Relaxed crystal structures

HfTeSe (P3m1), relaxed in r2SCAN+D3:
{"group": "P3m1", "cell": {"a": 3.864, "c": 6.509}, "sites": [["Hf", "1a", 0, 0, 0], ["Te", "1b", "1/3", "2/3", 0.2804], ["Se", "1c", "2/3", "1/3", 0.7753]]}

TeSe2 (C2), relaxed in r2SCAN+D3:
{"group": "C2", "cell": {"a": 7.644, "b": 4.273, "c": 5.329, "beta": 88.85}, "sites": [["Te", "2a", 0, 0, 0], ["Se", "4c", 0.1149, 0.3802, 0.3401]]}

TeSe2 (P2), relaxed in r2SCAN+D3:
{"group": "P2", "cell": {"a": 4.513, "b": 4.025, "c": 5.209, "beta": 76.78}, "sites": [["Te", "1a", 0, 0, 0], ["Se", "2e", 0.2028, 0.4212, 0.31]]}

TeSe2 (P21212), relaxed in r2SCAN+D3:
{"group": "P2_12_12", "cell": {"a": 8.652, "b": 5.12, "c": 4.078}, "sites": [["Te", "2a", 0, 0, 0.4278], ["Se", "4c", 0.1044, 0.3488, 1.006]]}

PtTeSe (P3m1), relaxed in r2SCAN+D3:
{"group": "P3m1", "cell": {"a": 3.903, "c": 5.118}, "sites": [["Pt", "1a", 0, 0, 0], ["Te", "1b", "1/3", "2/3", 0.2707], ["Se", "1c", "2/3", "1/3", 0.7535]]}

PtTeSe (P21), relaxed in r2SCAN+D3:
{"group": "P2_1", "cell": {"a": 4.384, "b": 5.873, "c": 6.099, "beta": 105.52}, "sites": [["Pt", "2a", 0.0012, 0, 0.7431], ["Te", "2a", 0.2003, 0.3935, 0.9108], ["Se", "2a", 0.8144, 0.6201, 0.5867]]}
